Relaxed structures from a DFT study of the gas-phase oxidative addition Rh(C2H4)2(acac) + H2 → RhH2(C2H4)2(acac); acac: acetylacetonate

They can include metastable forms and fragments. Learned potentials proposed many of the starting structures.

A free molecule (9 C, 17 H, 2 O and 1 Rh atoms, singlet), relaxed in ωB97X-D3(BJ):
29
pbc="F F F"
Rh 0.632 -0.149 1.327
C 2.344 -1.506 1.063
H 1.904 -2.482 0.84
H 2.99 -1.454 1.943
C 2.386 -0.521 0.094
H 1.977 -0.703 -0.903
H 3.041 0.348 0.2
C -0.536 1.08 2.731
H -0.344 2.114 2.433
H -0.272 0.813 3.756
C -1.394 0.288 1.99
H -1.887 0.683 1.099
H -1.802 -0.639 2.401
C -0.317 2.64 -1.988
H -0.817 3.414 -1.386
H 0.705 2.996 -2.189
H -0.852 2.514 -2.939
C -0.239 1.361 -1.178
O 0.353 1.474 -0.067
C -0.82 0.193 -1.723
H -1.285 0.302 -2.703
C -0.872 -1.099 -1.153
C -1.555 -2.2 -1.941
H -0.842 -3.025 -2.093
H -2.39 -2.598 -1.345
H -1.932 -1.859 -2.914
O -0.406 -1.461 -0.034
H 1.548 0.67 2.238
H 0.683 -1.196 2.442
